Relaxed structures from a DFT study of S on Si's site in SiC (P63mc)

They can include metastable forms and reference structures, such as a clean host or a free molecule. Learned potentials proposed many of the starting structures, and made any amorphous part.

A periodic cell (C200SSi199), relaxed in HSE06:
400
Lattice="15.3638 0 0 -7.6819 13.3055 0 0 0 20.1123" pbc="T T T"
Si 0 0 0
Si 12.291 0 -0.001
Si -1.536 2.661 -0.001
Si 1.537 2.659 0
Si 4.609 2.66 0.002
Si 7.681 2.66 0.002
Si 10.755 2.661 0
Si -3.069 5.321 -0.001
Si 0.002 5.319 -0.001
Si 3.073 5.322 0.001
Si 6.146 5.322 0.001
Si 9.219 5.324 0.002
Si -4.605 7.988 0.005
Si 1.536 7.983 0.003
Si 4.61 7.984 0.001
Si 7.683 7.984 0.002
Si -6.141 10.644 0.005
Si -3.061 10.638 0.011
Si 3.077 10.644 -0.001
Si 6.148 10.645 0
Si -4.607 13.301 0.005
Si -1.538 13.3 0.005
Si 1.539 13.303 -0.001
C -1.533 7.954 1.85
C 0.027 10.657 1.85
C -0.001 0.001 1.886
C 9.221 0 1.885
C 12.292 0.001 1.885
C -1.537 2.66 1.885
C 1.538 2.655 1.885
C 4.609 2.658 1.889
C 7.68 2.658 1.889
C 10.754 2.662 1.886
C -3.071 5.32 1.885
C 0.006 5.314 1.883
C 3.076 5.319 1.887
C 6.147 5.321 1.887
C 9.22 5.325 1.889
C -4.606 7.992 1.901
C 1.539 7.982 1.888
C 4.613 7.983 1.887
C 7.684 7.985 1.889
C -6.136 10.644 1.9
C -3.043 10.627 1.911
C 3.083 10.643 1.883
C 6.152 10.646 1.885
C -4.604 13.297 1.9
C -1.543 13.299 1.901
Si -0.002 1.775 2.514
Si 3.072 1.772 2.517
Si 6.143 1.769 2.515
Si 9.22 1.771 2.514
Si 12.29 1.775 2.514
Si -1.532 4.435 2.513
Si 1.539 4.43 2.514
Si 4.61 4.434 2.515
Si 7.683 4.435 2.514
Si 10.758 4.436 2.514
Si -3.059 7.098 2.509
Si 0.003 7.093 2.522
Si 3.075 7.095 2.515
Si 6.147 7.096 2.515
Si 9.222 7.102 2.515
Si -1.456 9.711 2.519
Si -4.586 9.77 2.51
Si 1.54 9.757 2.522
Si 4.615 9.758 2.514
Si 7.683 9.759 2.517
Si -6.151 12.422 2.519
Si -3.072 12.392 2.51
Si 0.005 12.406 2.509
Si 3.075 12.414 2.513
Si 6.144 12.42 2.514
C -1.205 9.566 4.267
C -0.007 1.779 4.408
C 3.065 1.78 4.41
C 6.133 1.75 4.408
C 9.216 1.771 4.406
C 12.287 1.776 4.407
C -1.534 4.431 4.406
C 1.552 4.414 4.406
C 4.617 4.428 4.408
C 7.685 4.434 4.407
C 10.757 4.439 4.406
C 0.042 7.024 4.409
C -3.056 7.102 4.401
C 3.089 7.087 4.406
C 6.155 7.093 4.408
C 9.232 7.119 4.408
C 1.62 9.758 4.409
C 4.635 9.754 4.406
C 7.673 9.761 4.41
C -6.17 12.433 4.414
C 0.003 12.401 4.401
C 3.078 12.419 4.406
C 6.138 12.422 4.408
C -4.652 9.818 4.453
C -3.147 12.425 4.453
Si 12.284 0.005 5.028
Si 15.341 0.013 5.033
Si 1.532 2.662 5.031
Si 4.605 2.657 5.031
Si 7.68 2.653 5.026
Si 10.751 2.663 5.026
Si 13.82 2.665 5.028
Si -3.066 5.326 5.023
Si 0.019 5.29 5.029
Si 3.078 5.316 5.026
Si 6.149 5.32 5.028
Si 9.224 5.328 5.026
Si -4.581 7.979 5.036
Si -1.472 7.965 4.991
Si 1.547 7.977 5.014
Si 4.617 7.982 5.026
Si 7.683 7.989 5.031
Si 0.048 10.597 4.991
Si 3.11 10.644 5.029
Si 6.142 10.648 5.031
Si -1.518 13.283 5.036
Si 1.537 13.298 5.023
Si 3.016 0.034 5.055
Si 9.161 10.677 5.055
S -3.275 10.761 5.113
C 3.048 0.018 6.93
C 6.136 0 6.911
C 9.213 0 6.911
C 12.284 0.004 6.916
C 15.35 0.008 6.921
C 1.528 2.667 6.918
C 4.604 2.662 6.916
C 7.676 2.661 6.912
C 10.749 2.664 6.913
C 13.82 2.665 6.916
C -3.075 5.327 6.911
C -0.001 5.318 6.917
C 3.072 5.322 6.914
C 6.144 5.323 6.914
C 9.216 5.327 6.912
C -4.613 7.991 6.911
C -1.534 7.986 6.896
C 1.538 7.983 6.908
C 4.609 7.984 6.914
C 7.679 7.987 6.916
C -0.001 10.641 6.896
C 3.076 10.648 6.917
C 6.137 10.649 6.918
C -3.15 10.689 6.907
C 9.19 10.656 6.93
Si 4.598 0.893 7.547
Si 7.681 0.888 7.541
Si 10.748 0.889 7.542
Si 13.814 0.895 7.548
Si -0.008 3.553 7.548
Si 3.067 3.551 7.545
Si 6.142 3.55 7.543
Si 9.214 3.551 7.54
Si 12.286 3.553 7.542
Si -1.536 6.214 7.534
Si 1.534 6.211 7.538
Si 4.606 6.211 7.542
Si 7.678 6.212 7.543
Si 10.754 6.209 7.541
Si -3.069 8.856 7.518
Si 0 8.87 7.528
Si 3.07 8.872 7.538
Si 6.14 8.874 7.545
Si 9.207 8.877 7.547
Si -1.522 11.536 7.518
Si 1.533 11.529 7.534
Si 4.601 11.536 7.548
Si 1.515 0.904 7.557
Si 7.657 11.542 7.557
Si -4.67 11.567 7.573
C 1.524 0.894 9.445
C 4.601 0.889 9.436
C 7.675 0.887 9.431
C 10.748 0.89 9.434
C 13.818 0.892 9.439
C 6.14 3.55 9.435
C -0.007 3.552 9.439
C 3.067 3.55 9.437
C 9.213 3.551 9.432
C 12.285 3.553 9.434
C -1.542 6.215 9.429
C 1.533 6.211 9.433
C 4.606 6.211 9.434
C 7.678 6.213 9.435
C 10.751 6.215 9.431
C -3.078 8.887 9.411
C -0.002 8.872 9.425
C 3.07 8.872 9.433
C 6.141 8.874 9.437
C 9.212 8.877 9.436
C -4.629 11.543 9.45
C -1.553 11.528 9.411
C 1.529 11.533 9.429
C 4.603 11.536 9.439
C 7.67 11.538 9.445
Si 6.137 0.001 10.049
Si -4.614 7.99 10.049
Si -1.538 7.99 10.045
Si -0.006 10.643 10.045
Si 3.061 0.011 10.067
Si 9.213 0 10.054
Si 12.283 0.004 10.059
Si 15.353 0.007 10.065
Si 1.529 2.668 10.062
Si 4.604 2.665 10.058
Si 7.677 2.663 10.055
Si 10.749 2.664 10.055
Si 13.82 2.666 10.059
Si -3.076 5.327 10.054
Si -0.005 5.327 10.054
Si 3.068 5.325 10.056
Si 6.141 5.325 10.056
Si 9.214 5.326 10.055
Si 1.533 7.985 10.051
Si 4.604 7.986 10.056
Si 7.676 7.986 10.058
Si 3.066 10.646 10.054
Si 6.135 10.648 10.062
Si 9.203 10.649 10.067
Si -3.085 10.652 10.052
C 3.067 0.005 11.948
C 6.14 -0.001 11.936
C 9.213 0.002 11.94
C 12.286 0.003 11.944
C 15.358 0.004 11.948
C 1.532 2.665 11.946
C 4.605 2.663 11.943
C 7.678 2.663 11.94
C 10.75 2.664 11.941
C 13.822 2.664 11.944
C -0.004 5.326 11.94
C 3.069 5.324 11.942
C 6.142 5.324 11.942
C 9.215 5.325 11.94
C 12.287 5.326 11.94
C -4.611 7.988 11.936
C -1.543 7.988 11.933
C 1.532 7.986 11.938
C 4.606 7.985 11.942
C 7.678 7.986 11.943
C -3.079 10.648 11.937
C -0.007 10.648 11.933
C 3.068 10.646 11.94
C 6.14 10.646 11.946
C 9.211 10.647 11.948
Si -0.005 1.778 12.575
Si 3.068 1.779 12.576
Si 6.142 1.775 12.569
Si 9.215 1.776 12.57
Si 12.286 1.777 12.572
Si -1.54 4.439 12.571
Si 1.533 4.439 12.572
Si 4.606 4.438 12.572
Si 7.679 4.437 12.571
Si 10.751 4.438 12.57
Si -3.076 7.099 12.567
Si -0.005 7.1 12.566
Si 3.069 7.099 12.57
Si 6.142 7.098 12.572
Si 9.216 7.099 12.569
Si -4.614 9.76 12.571
Si -1.541 9.76 12.566
Si 1.531 9.76 12.566
Si 4.604 9.759 12.572
Si 7.676 9.759 12.576
Si -6.152 12.422 12.576
Si -3.077 12.421 12.571
Si -0.004 12.42 12.567
Si 3.068 12.42 12.571
Si 6.14 12.421 12.575
C -0.003 1.776 14.466
C 3.071 1.776 14.466
C 6.143 1.774 14.461
C 9.216 1.776 14.461
C 12.288 1.776 14.463
C -1.539 4.437 14.462
C 1.535 4.437 14.463
C 4.608 4.436 14.463
C 7.68 4.436 14.463
C 10.752 4.437 14.461
C -3.075 7.098 14.459
C -0.003 7.098 14.458
C 3.071 7.097 14.461
C 6.144 7.097 14.463
C 9.217 7.098 14.461
C -4.611 9.759 14.462
C -1.539 9.759 14.458
C 1.533 9.759 14.458
C 4.607 9.758 14.463
C 7.68 9.759 14.466
C -6.148 12.42 14.467
C -3.075 12.42 14.462
C -0.003 12.42 14.459
C 3.07 12.42 14.462
C 6.143 12.42 14.466
Si 3.071 0.001 15.087
Si 6.144 0.001 15.084
Si 9.215 0.002 15.082
Si 12.288 0.002 15.085
Si 15.361 0.002 15.087
Si 1.534 2.663 15.086
Si 4.608 2.662 15.086
Si 7.68 2.662 15.084
Si 10.752 2.663 15.084
Si 13.824 2.663 15.085
Si -0.002 5.324 15.082
Si 3.071 5.324 15.085
Si 6.144 5.323 15.085
Si 9.217 5.324 15.084
Si 12.288 5.324 15.082
Si -4.61 7.985 15.084
Si -1.539 7.985 15.082
Si 1.534 7.985 15.081
Si 4.607 7.984 15.085
Si 7.681 7.984 15.086
Si -6.147 10.645 15.087
Si -3.074 10.645 15.084
Si -0.002 10.646 15.082
Si 3.07 10.645 15.082
Si 6.143 10.645 15.086
C 0 0 16.973
C 3.073 -0.001 16.973
C 6.145 0 16.971
C 9.217 0.002 16.967
C 12.29 0.001 16.97
C -1.538 2.662 16.97
C 1.536 2.66 16.972
C 4.609 2.661 16.972
C 7.681 2.661 16.972
C 10.753 2.662 16.97
C 0.001 5.321 16.966
C 3.073 5.322 16.97
C 6.145 5.322 16.971
C 9.218 5.323 16.972
C 12.288 5.322 16.967
C -4.609 7.984 16.971
C -1.537 7.983 16.967
C 1.537 7.983 16.966
C 4.609 7.983 16.97
C 7.682 7.984 16.972
C -6.144 10.645 16.973
C -3.072 10.644 16.969
C 0 10.645 16.967
C 3.074 10.644 16.966
C 6.146 10.645 16.972
Si 1.537 0.886 17.602
Si 4.609 0.886 17.602
Si 7.681 0.886 17.601
Si 10.753 0.888 17.599
Si 13.826 0.888 17.599
Si 0 3.548 17.598
Si 3.073 3.548 17.6
Si 6.145 3.548 17.601
Si 9.217 3.549 17.6
Si 12.29 3.549 17.599
Si -1.536 6.206 17.593
Si 1.536 6.21 17.598
Si 4.609 6.21 17.6
Si 7.682 6.21 17.601
Si 10.755 6.211 17.601
Si -3.072 8.871 17.599
Si 0.002 8.87 17.596
Si 3.072 8.87 17.598
Si 6.145 8.871 17.6
Si 9.219 8.871 17.602
Si -4.606 11.53 17.604
Si -1.536 11.531 17.599
Si 1.54 11.533 17.593
Si 4.609 11.532 17.598
Si 7.683 11.531 17.602
C 1.54 0.883 19.495
C 4.609 0.885 19.495
C 7.68 0.884 19.496
C 10.755 0.888 19.49
C 13.828 0.887 19.49
C 0.002 3.544 19.489
C 3.073 3.547 19.492
C 6.145 3.547 19.493
C 9.217 3.549 19.493
C 12.29 3.547 19.49
C -1.534 6.199 19.477
C 1.538 6.208 19.49
C 4.61 6.209 19.491
C 7.683 6.21 19.493
C 10.756 6.212 19.496
C -3.07 8.869 19.491
C 0.003 8.869 19.483
C 3.074 8.87 19.49
C 6.147 8.871 19.492
C 9.22 8.871 19.495
C -4.601 11.527 19.499
C -1.534 11.53 19.491
C 1.547 11.534 19.478
C 4.613 11.532 19.489
C 7.687 11.531 19.495
Si -1.532 7.97 20.1
Si 0.014 10.647 20.1

A periodic cell (C200SSi199, charge +2), relaxed in DD-r2SCAN (15.1% exact exchange):
400
Lattice="15.3472 0 0 -7.6736 13.291 0 0 0 20.0951" pbc="T T T"
C 0 0 1.885
C 9.207 0 1.885
C 12.277 0 1.884
C -1.535 2.659 1.884
C 1.536 2.657 1.886
C 4.604 2.658 1.883
C 7.671 2.657 1.886
C 10.742 2.659 1.884
C -3.07 5.317 1.885
C -0.001 5.319 1.886
C 3.069 5.317 1.883
C 6.138 5.317 1.883
C 9.208 5.319 1.886
C -4.602 7.981 1.894
C -1.538 7.981 1.894
C 1.534 7.975 1.883
C 4.604 7.975 1.883
C 7.674 7.975 1.883
C -6.133 10.632 1.894
C -3.07 10.633 1.868
C -0.007 10.632 1.894
C 3.067 10.632 1.886
C 6.141 10.632 1.886
C -4.601 13.286 1.894
C -1.539 13.286 1.894
Si -0.001 1.774 2.51
Si 3.072 1.775 2.507
Si 6.136 1.775 2.507
Si 9.209 1.774 2.51
Si 12.277 1.772 2.511
Si -1.534 4.429 2.51
Si 1.536 4.432 2.509
Si 4.604 4.432 2.509
Si 7.671 4.432 2.509
Si 10.742 4.429 2.51
Si -3.07 7.082 2.507
Si 0.003 7.089 2.507
Si 3.071 7.088 2.509
Si 6.137 7.088 2.509
Si 9.204 7.089 2.507
Si 1.536 9.743 2.507
Si 4.604 9.745 2.509
Si 7.672 9.743 2.507
Si -4.593 9.754 2.471
Si -1.546 9.754 2.471
Si -6.145 12.409 2.507
Si -3.07 12.392 2.471
Si 0.006 12.409 2.507
Si 3.071 12.405 2.51
Si 6.137 12.405 2.51
C 0.001 1.773 4.402
C 3.082 1.753 4.401
C 6.126 1.753 4.401
C 9.207 1.773 4.402
C 12.277 1.772 4.402
C -1.534 4.431 4.402
C 1.535 4.431 4.402
C 4.604 4.427 4.402
C 7.672 4.431 4.402
C 10.742 4.431 4.402
C -3.07 7.084 4.403
C -0.01 7.109 4.401
C 3.066 7.09 4.402
C 6.141 7.09 4.402
C 9.218 7.109 4.401
C 1.512 9.746 4.401
C 4.604 9.746 4.402
C 7.696 9.746 4.401
C -4.527 9.792 4.43
C -1.613 9.792 4.43
C -3.07 12.316 4.43
C -6.143 12.408 4.403
C 0.004 12.408 4.403
C 3.069 12.404 4.402
C 6.139 12.404 4.402
Si 3.033 0.003 5.043
Si 6.175 0.003 5.043
Si 9.222 0.008 5.027
Si 12.277 0.002 5.025
Si 15.333 0.008 5.027
Si 1.532 2.657 5.025
Si 4.604 2.66 5.028
Si 7.675 2.657 5.025
Si 10.744 2.658 5.025
Si 13.811 2.658 5.025
Si -0.003 5.315 5.025
Si 3.07 5.317 5.025
Si 6.138 5.317 5.025
Si 9.21 5.315 5.025
Si 12.277 5.301 5.027
Si -1.55 7.942 5.043
Si 10.758 7.942 5.043
Si 1.536 7.974 5.028
Si 4.604 7.974 5.025
Si 7.672 7.974 5.028
S -3.07 10.633 5.026
Si 3.069 10.636 5.025
Si 6.139 10.636 5.025
Si 0.02 10.663 5.043
Si 9.187 10.663 5.043
C -3.07 10.633 6.816
C -0.001 0.001 6.907
C 3.069 0.003 6.907
C 6.139 0.003 6.907
C 9.209 0.001 6.908
C 12.277 0 6.907
C -1.535 2.659 6.907
C 1.536 2.659 6.906
C 4.604 2.659 6.907
C 7.672 2.659 6.906
C 10.742 2.659 6.907
C -3.07 5.315 6.908
C 0.001 5.318 6.906
C 3.07 5.317 6.907
C 6.138 5.317 6.907
C 9.207 5.318 6.906
C -1.533 7.973 6.907
C 1.535 7.975 6.907
C 4.604 7.974 6.907
C 7.673 7.975 6.907
C 10.741 7.973 6.907
C 0.002 10.632 6.907
C 3.069 10.631 6.906
C 6.139 10.632 6.906
C 9.205 10.632 6.907
Si 1.523 0.895 7.544
Si 4.604 0.898 7.543
Si 7.684 0.895 7.544
Si 10.746 0.888 7.541
Si 13.808 0.888 7.541
Si -0.001 3.544 7.539
Si 3.069 3.548 7.54
Si 6.139 3.548 7.54
Si 9.209 3.544 7.539
Si 12.277 3.54 7.541
Si -1.533 6.189 7.544
Si 1.537 6.201 7.54
Si 4.604 6.203 7.54
Si 7.671 6.201 7.54
Si 10.741 6.189 7.544
Si -3.07 8.82 7.532
Si 0.009 8.855 7.543
Si 3.072 8.86 7.54
Si 6.135 8.86 7.54
Si 9.198 8.855 7.543
Si -4.64 11.54 7.532
Si -1.5 11.54 7.532
Si 1.548 11.524 7.544
Si 4.604 11.52 7.539
Si 7.66 11.524 7.544
C 1.535 0.885 9.426
C 4.604 0.888 9.423
C 7.673 0.885 9.426
C 10.743 0.886 9.427
C 13.812 0.886 9.427
C 0 3.545 9.425
C 3.069 3.545 9.426
C 6.139 3.545 9.426
C 9.208 3.545 9.425
C 12.277 3.544 9.427
C -1.536 6.203 9.426
C 1.534 6.202 9.426
C 4.604 6.203 9.427
C 7.673 6.202 9.426
C 10.743 6.203 9.426
C -3.07 8.872 9.405
C 0.001 8.86 9.423
C 3.069 8.861 9.426
C 6.138 8.861 9.426
C 9.207 8.86 9.423
C -4.595 11.514 9.405
C -1.544 11.514 9.405
C 1.533 11.519 9.426
C 4.604 11.519 9.425
C 7.674 11.519 9.426
Si 3.07 0.004 10.046
Si 6.137 0.004 10.046
Si -1.531 7.974 10.046
Si 10.738 7.974 10.047
Si -3.07 10.633 10.049
Si 0.003 10.63 10.046
Si 9.205 10.63 10.046
Si 9.21 0.001 10.052
Si 12.277 0 10.051
Si 15.345 0.001 10.052
Si -1.535 2.658 10.051
Si 1.534 2.661 10.051
Si 4.604 2.663 10.051
Si 7.673 2.661 10.051
Si 10.743 2.658 10.051
Si 0.002 5.315 10.051
Si 3.07 5.317 10.051
Si 6.138 5.317 10.051
Si 9.206 5.315 10.051
Si 12.277 5.314 10.052
Si 1.538 7.972 10.051
Si 4.604 7.974 10.051
Si 7.669 7.972 10.051
Si 3.071 10.632 10.051
Si 6.136 10.632 10.051
C 0 0 11.931
C 9.208 0 11.931
C 12.277 0 11.932
C -1.535 2.658 11.932
C 1.534 2.658 11.931
C 4.604 2.658 11.93
C 7.674 2.658 11.931
C 10.743 2.658 11.932
C -3.07 5.316 11.931
C -0.001 5.316 11.931
C 3.069 5.316 11.932
C 6.139 5.316 11.932
C 9.208 5.316 11.931
C -4.602 7.976 11.925
C -1.537 7.976 11.925
C 1.534 7.975 11.93
C 4.604 7.975 11.932
C 7.674 7.975 11.93
C -6.137 10.634 11.925
C -3.07 10.633 11.924
C -0.003 10.634 11.925
C 3.069 10.634 11.931
C 6.139 10.634 11.931
C -4.604 13.288 11.925
C -1.535 13.288 11.925
Si -0.001 1.773 12.562
Si 3.069 1.773 12.559
Si 6.139 1.773 12.559
Si 9.209 1.773 12.562
Si 12.277 1.772 12.562
Si -1.535 4.43 12.562
Si 1.535 4.431 12.562
Si 4.604 4.431 12.562
Si 7.673 4.431 12.562
Si 10.743 4.43 12.562
Si -3.07 7.088 12.559
Si 0 7.088 12.559
Si 3.069 7.089 12.562
Si 6.138 7.089 12.562
Si 9.208 7.088 12.559
Si -4.605 9.747 12.558
Si -1.535 9.747 12.558
Si 1.535 9.747 12.559
Si 4.604 9.747 12.562
Si 7.673 9.747 12.559
Si -6.14 12.406 12.559
Si -3.07 12.406 12.558
Si 0.001 12.406 12.559
Si 3.07 12.405 12.562
Si 6.138 12.405 12.562
C 3.069 1.771 14.448
C 6.139 1.771 14.448
C 4.604 4.43 14.45
C -3.07 7.089 14.448
C -0.001 7.089 14.448
C 3.069 7.089 14.45
C 6.139 7.089 14.45
C 9.209 7.089 14.448
C -4.604 9.747 14.447
C -1.535 9.747 14.447
C 1.534 9.748 14.448
C 7.674 9.748 14.448
C -6.139 12.405 14.448
C -3.07 12.405 14.447
C -0.001 12.405 14.448
C 0 1.772 14.451
C 9.208 1.772 14.451
C 12.277 1.772 14.451
C -1.535 4.431 14.451
C 1.534 4.43 14.45
C 7.674 4.43 14.45
C 10.743 4.431 14.451
C 4.604 9.747 14.45
C 3.069 12.405 14.451
C 6.139 12.405 14.451
Si -0.001 0 15.071
Si 3.069 0.001 15.068
Si 6.139 0.001 15.068
Si 9.208 0 15.071
Si 12.277 0 15.071
Si -1.535 2.658 15.071
Si 1.534 2.658 15.07
Si 4.604 2.658 15.069
Si 7.674 2.658 15.07
Si 10.743 2.658 15.071
Si -3.07 5.316 15.071
Si -0.001 5.316 15.07
Si 3.069 5.317 15.07
Si 6.139 5.317 15.07
Si 9.208 5.316 15.07
Si -4.605 7.974 15.068
Si -1.535 7.974 15.068
Si 1.534 7.975 15.069
Si 4.604 7.975 15.07
Si 7.673 7.975 15.069
Si -6.14 10.633 15.068
Si -3.07 10.633 15.067
Si 0 10.633 15.068
Si 3.069 10.633 15.07
Si 6.139 10.633 15.07
C 0 0 16.957
C 3.069 0 16.954
C 6.138 0 16.954
C 9.207 0 16.957
C 12.277 0 16.956
C -1.535 2.659 16.956
C 1.535 2.658 16.956
C 4.604 2.658 16.955
C 7.673 2.658 16.956
C 10.742 2.659 16.956
C -3.07 5.317 16.957
C -0.001 5.317 16.956
C 3.069 5.317 16.955
C 6.139 5.317 16.955
C 9.208 5.317 16.956
C -4.605 7.975 16.954
C -1.535 7.975 16.954
C 1.534 7.975 16.955
C 4.604 7.975 16.955
C 7.674 7.975 16.955
C -6.139 10.633 16.954
C -3.07 10.633 16.954
C 0 10.633 16.954
C 3.069 10.633 16.956
C 6.139 10.633 16.956
Si 1.534 0.887 17.581
Si 4.604 0.887 17.579
Si 7.673 0.887 17.581
Si 10.743 0.886 17.582
Si 13.812 0.886 17.582
Si 0 3.545 17.582
Si 3.069 3.545 17.581
Si 6.139 3.545 17.581
Si 9.208 3.545 17.582
Si 12.277 3.544 17.582
Si -1.535 6.203 17.581
Si 1.535 6.202 17.581
Si 4.604 6.203 17.581
Si 7.673 6.202 17.581
Si 10.742 6.203 17.581
Si -3.07 8.859 17.575
Si 0 8.861 17.579
Si 3.069 8.861 17.581
Si 6.138 8.861 17.581
Si 9.207 8.861 17.579
Si -4.606 11.52 17.575
Si -1.533 11.52 17.575
Si 1.535 11.519 17.581
Si 4.604 11.519 17.582
Si 7.673 11.519 17.581
C 1.536 0.886 19.477
C 4.604 0.886 19.475
C 7.672 0.886 19.477
C 10.742 0.886 19.475
C 13.813 0.886 19.475
C 0 3.545 19.475
C 3.069 3.544 19.474
C 6.138 3.544 19.474
C 9.207 3.545 19.475
C 12.277 3.545 19.475
C -1.535 6.204 19.477
C 1.534 6.203 19.474
C 4.604 6.203 19.473
C 7.673 6.203 19.474
C 10.743 6.204 19.477
C -3.07 8.86 19.472
C -0.001 8.861 19.475
C 3.069 8.861 19.474
C 6.139 8.861 19.474
C 9.208 8.861 19.475
C -4.605 11.52 19.472
C -1.534 11.52 19.472
C 1.533 11.518 19.477
C 4.604 11.519 19.475
C 7.675 11.518 19.477
Si -0.001 0.001 20.091
Si 3.07 0.001 20.086
Si 6.138 0.001 20.086
Si 9.209 0.001 20.091
Si 12.277 0 20.092
Si -1.535 2.659 20.092
Si 1.535 2.66 20.092
Si 4.604 2.661 20.089
Si 7.672 2.66 20.092
Si 10.743 2.659 20.092
Si -3.07 5.316 20.091
Si 0.001 5.317 20.092
Si 3.07 5.317 20.091
Si 6.138 5.317 20.091
Si 9.206 5.317 20.092
Si -4.606 7.975 20.086
Si -1.534 7.975 20.086
Si 1.537 7.973 20.089
Si 4.604 7.974 20.091
Si 7.671 7.973 20.089
Si -6.14 10.632 20.086
Si -3.07 10.633 20.063
Si 0 10.632 20.086
Si 3.07 10.631 20.092
Si 6.138 10.631 20.092
